Relaxed surfaces of VRh4Zn5 (Cmmm)

Miller indices refer to the conventional cell with roughly a = 4.2 Å, b = 14.8 Å, c = 4.2 Å. A slab's termination, or an adsorbate's site, needn't be the most stable one. Unless it was free, the lattice is the bulk crystal's, which may come from another functional.

A (010) slab (4 Rh, 1 V and 5 Zn atoms), relaxed in r2SCAN:
10
Lattice="4.211 0 0 0 4.2163 0 0 0 20.5765" pbc="T T F"
Zn 0 0 7.336
Zn 2.105 2.108 7.352
Rh 2.105 0 8.787
Rh 0 2.108 8.786
V 0 0 10.288
Zn 2.105 2.108 10.288
Rh 2.105 0 11.79
Rh 0 2.108 11.79
Zn 0 0 13.241
Zn 2.105 2.108 13.225

A (010) slab with H added as an adsorbate (1 H, 8 Rh, 2 V and 10 Zn atoms), relaxed in r2SCAN with the first 12 atoms held:
21
Lattice="4.211 4.2163 0 -4.211 4.2163 0 0 0 20.5765" pbc="T T F"
Zn 0 0 6.086
Zn -2.105 2.108 6.102
Zn 2.105 2.108 6.102
Zn 0 4.216 6.086
Rh 0 2.108 7.536
Rh -2.105 4.216 7.537
Rh 2.105 4.216 7.537
Rh 0 6.324 7.536
V 0 0 9.038
Zn -2.105 2.108 9.038
Zn 2.105 2.108 9.038
V 0 4.216 9.038
Rh -2.106 4.216 10.544
Rh 2.104 4.216 10.544
Rh 0 6.325 10.488
Rh 0.001 2.107 10.661
Zn -0.001 4.31 11.995
Zn -2.009 6.324 11.987
Zn 2.01 6.324 11.986
Zn 0 8.338 11.996
H 0.006 2.106 12.319

A (010) slab with H added as an adsorbate (1 H, 8 Rh, 2 V and 10 Zn atoms), relaxed in r2SCAN with the first 12 atoms held:
21
Lattice="4.211 4.2163 0 -4.211 4.2163 0 0 0 20.5765" pbc="T T F"
Zn 0 0 6.086
Zn -2.105 2.108 6.102
Zn 2.105 2.108 6.102
Zn 0 4.216 6.086
Rh 0 2.108 7.536
Rh -2.105 4.216 7.537
Rh 2.105 4.216 7.537
Rh 0 6.324 7.536
V 0 0 9.038
Zn -2.105 2.108 9.038
Zn 2.105 2.108 9.038
V 0 4.216 9.038
Rh 0.015 2.108 10.529
Rh -2.105 4.23 10.529
Rh 2.105 4.203 10.529
Rh -0.015 6.324 10.529
Zn -2.105 2.108 11.943
Zn 0 0 11.988
Zn 0 4.216 11.988
Zn 2.105 2.108 12.23
H 2.105 2.108 13.794

A (010) slab with H added as an adsorbate (1 H, 8 Rh, 2 V and 10 Zn atoms), relaxed in r2SCAN with the first 12 atoms held:
21
Lattice="4.211 4.2163 0 -4.211 4.2163 0 0 0 20.5765" pbc="T T F"
Zn 0 0 6.086
Zn -2.105 2.108 6.102
Zn 2.105 2.108 6.102
Zn 0 4.216 6.086
Rh 0 2.108 7.536
Rh -2.105 4.216 7.537
Rh 2.105 4.216 7.537
Rh 0 6.324 7.536
V 0 0 9.038
Zn -2.105 2.108 9.038
Zn 2.105 2.108 9.038
V 0 4.216 9.038
Rh 0.005 2.071 10.469
Rh -2.141 4.222 10.469
Rh 2.049 4.237 10.589
Rh 0.021 6.268 10.589
Zn 2.102 2.104 11.943
Zn 4.19 4.195 11.954
Zn -2.041 2.173 12.114
Zn -0.122 4.093 12.119
H -1.161 3.056 13.298

A (010) slab with CO added as an adsorbate (1 C, 1 O, 8 Rh, 2 V and 10 Zn atoms), relaxed in r2SCAN with the first 12 atoms held:
22
Lattice="4.211 4.2163 0 -4.211 4.2163 0 0 0 20.5765" pbc="T T F"
Zn 0 0 6.086
Zn -2.105 2.108 6.102
Zn 2.105 2.108 6.102
Zn 0 4.216 6.086
Rh 0 2.108 7.536
Rh -2.105 4.216 7.537
Rh 2.105 4.216 7.537
Rh 0 6.324 7.536
V 0 0 9.038
Zn -2.105 2.108 9.038
Zn 2.105 2.108 9.038
V 0 4.216 9.038
Rh 0.018 2.108 10.543
Rh -2.105 4.234 10.542
Rh 2.106 4.199 10.542
Rh -0.017 6.325 10.543
Zn 0.001 0.001 11.982
Zn -2.105 2.108 11.958
Zn 0 4.216 11.981
Zn 2.106 2.108 12.092
C -2.097 6.315 14.099
O -2.092 6.303 15.237

A (010) slab with CO added as an adsorbate (1 C, 1 O, 8 Rh, 2 V and 10 Zn atoms), relaxed in r2SCAN with the first 12 atoms held:
22
Lattice="4.211 4.2163 0 -4.211 4.2163 0 0 0 20.5765" pbc="T T F"
Zn 0 0 6.086
Zn -2.105 2.108 6.102
Zn 2.105 2.108 6.102
Zn 0 4.216 6.086
Rh 0 2.108 7.536
Rh -2.105 4.216 7.537
Rh 2.105 4.216 7.537
Rh 0 6.324 7.536
V 0 0 9.038
Zn -2.105 2.108 9.038
Zn 2.105 2.108 9.038
V 0 4.216 9.038
Rh 0 2.088 10.529
Rh -2.125 4.216 10.529
Rh 2.126 4.216 10.529
Rh 0 6.344 10.529
Zn -2.105 2.108 11.967
Zn 2.105 2.108 11.967
Zn 0.001 4.216 11.961
Zn -0.001 0.001 12.117
C -4.186 4.197 14.135
O -4.163 4.179 15.273
